Relaxed point defects in Ag3In4O8 (R-3m)

Each is one defect in a periodic cell, named by the atoms that it adds and removes. Nearby atoms may have rearranged, and its site needn't be the most stable one. Unless it was free, the lattice is the bulk crystal's, which may come from another functional.

One O vacancy (Ag12In16O31), relaxed in r2SCAN:
59
Lattice="-6.5554 -3.7848 6.2976 0 7.5695 6.2976 -6.5554 3.7848 -6.2976" pbc="T T T"
O -8.113 2.886 -2.138
O -4.998 2.886 -2.138
O -6.555 5.583 -2.138
Ag -9.85 0.082 0.003
Ag -3.261 0.082 0.003
Ag -11.409 2.783 0.003
Ag -1.702 2.783 0.003
Ag -8.129 2.876 -0.033
Ag -4.982 2.876 -0.033
Ag -6.555 5.602 -0.033
Ag -8.115 8.489 0.003
Ag -4.996 8.489 0.003
O -8.174 2.85 2.019
O -4.937 2.85 2.019
O -6.555 5.653 2.019
O -9.897 0.019 2.068
O -3.213 0.019 2.068
O -11.488 2.774 2.068
O -1.623 2.774 2.068
O -8.146 8.562 2.068
O -4.965 8.562 2.068
O -6.555 -0.021 2.17
O -9.851 5.688 2.17
O -3.259 5.688 2.17
In -8.159 0.955 3.148
In -4.952 0.955 3.148
In -9.808 3.811 3.148
In -6.555 3.785 3.126
In -3.303 3.811 3.148
In -8.205 6.588 3.148
In -4.906 6.588 3.148
In -6.555 -1.898 3.168
In -11.477 6.626 3.168
In -1.634 6.626 3.168
In -11.294 1.049 3.355
In -1.817 1.049 3.355
In -6.555 9.256 3.355
O -8.269 -0.958 4.249
O -4.842 -0.958 4.249
O -9.698 1.97 4.243
O -3.413 1.97 4.243
O -11.52 4.672 4.249
O -1.591 4.672 4.249
O -6.555 7.413 4.243
O -9.806 7.64 4.249
O -3.305 7.64 4.249
O -6.555 1.94 4.253
O -8.153 4.707 4.253
O -4.958 4.707 4.253
Ag -6.555 1.929 6.293
Ag -8.163 4.713 6.293
Ag -4.948 4.713 6.293
O -6.555 1.858 8.335
O -8.224 4.748 8.335
O -4.887 4.748 8.335
In -6.555 -0.01 9.394
In -9.842 5.682 9.394
In -3.269 5.682 9.394
O -6.555 3.785 10.453
